Relaxed surfaces of HfZrC2 (P4/mmm)

Miller indices refer to the conventional cell with roughly a = 3.3 Å, c = 4.7 Å. A slab's termination, or an adsorbate's site, needn't be the most stable one. Unless it was free, the lattice is the bulk crystal's, which may come from another functional.

A (100) slab (20 C, 10 Hf and 10 Zr atoms), relaxed in r2SCAN:
40
Lattice="4.6757 0 0 0 6.6128 0 0 0 31.5321" pbc="T T F"
C 0 1.653 7.698
Zr 2.338 1.653 7.672
C 2.338 0.077 9.133
C 2.338 3.229 9.133
Hf 0 0.104 9.236
Hf 0 3.202 9.236
C 0 4.96 10.716
Zr 2.338 4.96 10.699
C 0 1.653 10.822
Zr 2.338 1.653 10.885
Hf 0 3.314 12.481
C 2.338 3.308 12.452
Hf 0 6.606 12.481
C 2.338 6.611 12.452
C 0 1.653 14.114
Zr 2.338 1.653 14.131
C 0 4.96 14.095
Zr 2.338 4.96 14.099
Hf 0 0 15.766
C 2.338 0 15.766
Hf 0 3.306 15.766
C 2.338 3.306 15.766
C 0 1.653 17.437
Zr 2.338 1.653 17.433
C 0 4.96 17.418
Zr 2.338 4.96 17.401
Hf 0 0.007 19.051
C 2.338 0.002 19.08
Hf 0 3.299 19.051
C 2.338 3.304 19.08
Zr 2.338 4.96 20.648
C 0 4.96 20.71
C 0 1.653 20.816
Zr 2.338 1.653 20.833
Hf 0 3.411 22.296
Hf 0 6.509 22.296
C 2.338 3.383 22.4
C 2.338 6.536 22.4
C 0 4.96 23.834
Zr 2.338 4.96 23.86
